Relaxed point defects in La4Pd3Sn (Pmm2)

Each is one defect in a periodic cell, named by the atoms that it adds and removes. Nearby atoms may have rearranged, and its site needn't be the most stable one. Unless it was free, the lattice is the bulk crystal's, which may come from another functional.

One interstitial C atom (CLa32Pd24Sn8), relaxed in r2SCAN with the lattice free:
65
Lattice="-8.4164 -9.3071 0 8.4164 0 -11.2295 16.8329 -18.6143 -22.459" pbc="T T T"
Pd 23.138 -18.61 -31.075
Pd 18.946 -23.308 -31.019
La 14.738 -23.263 -27.973
La 18.946 -18.61 -27.962
Pd 12.606 -25.595 -27.418
Pd 16.869 -20.931 -27.418
Pd 12.704 -23.312 -25.578
Pd 16.915 -18.61 -25.557
La 10.529 -25.577 -25.067
La 14.768 -20.894 -25.09
La 14.768 -16.326 -25.09
La 10.529 -20.995 -25.022
La 12.416 -18.61 -22.639
La 16.806 -13.991 -22.451
La 12.669 -13.921 -22.451
Sn 14.688 -16.34 -21.742
Sn 14.787 -11.572 -21.742
Sn 10.529 -21.061 -21.618
Sn 10.529 -16.159 -21.618
Pd 10.529 -18.61 -19.854
Pd 14.738 -13.956 -19.855
Pd 10.529 -13.912 -19.789
Pd 14.754 -9.303 -19.845
La 8.409 -20.933 -19.172
La 8.409 -16.287 -19.172
La 12.65 -16.287 -19.172
La 12.641 -11.594 -19.152
La 6.375 -18.61 -16.733
La 6.321 -13.956 -16.743
La 10.529 -13.937 -16.733
La 10.529 -9.303 -16.597
Pd 4.274 -20.956 -16.17
Pd 4.274 -16.263 -16.17
Pd 8.453 -16.288 -16.189
Pd 8.368 -11.649 -16.17
Pd 4.173 -18.61 -14.396
Pd 8.469 -9.303 -14.396
Pd 8.355 -14.005 -14.349
Pd 4.287 -13.908 -14.349
La 6.291 -11.587 -13.861
La 6.291 -7.018 -13.861
La 2.113 -16.224 -13.792
La 2.113 -11.643 -13.838
C 2.113 -18.61 -13.186
La 0.226 -18.61 -11.409
La 0.006 -9.303 -11.227
La 4.22 -9.303 -11.227
La 4.253 -4.684 -11.221
La 8.39 -4.614 -11.221
Sn 2.113 -11.635 -10.464
Sn 2.113 -6.971 -10.464
Sn 6.371 -7.033 -10.512
Sn 6.272 -2.265 -10.512
Pd 2.113 -9.303 -8.578
Pd 6.321 -4.649 -8.625
La 0.001 -11.594 -7.923
La 0.001 -7.012 -7.923
La 4.225 -7.012 -7.923
La 4.233 -2.319 -7.942
La -2.149 -9.303 -5.504
La 2.113 -4.669 -5.504
Pd -4.227 -11.624 -4.959
Pd -0.048 -6.956 -4.94
Pd -4.272 -9.303 -3.098
Pd -0.061 -4.601 -3.119
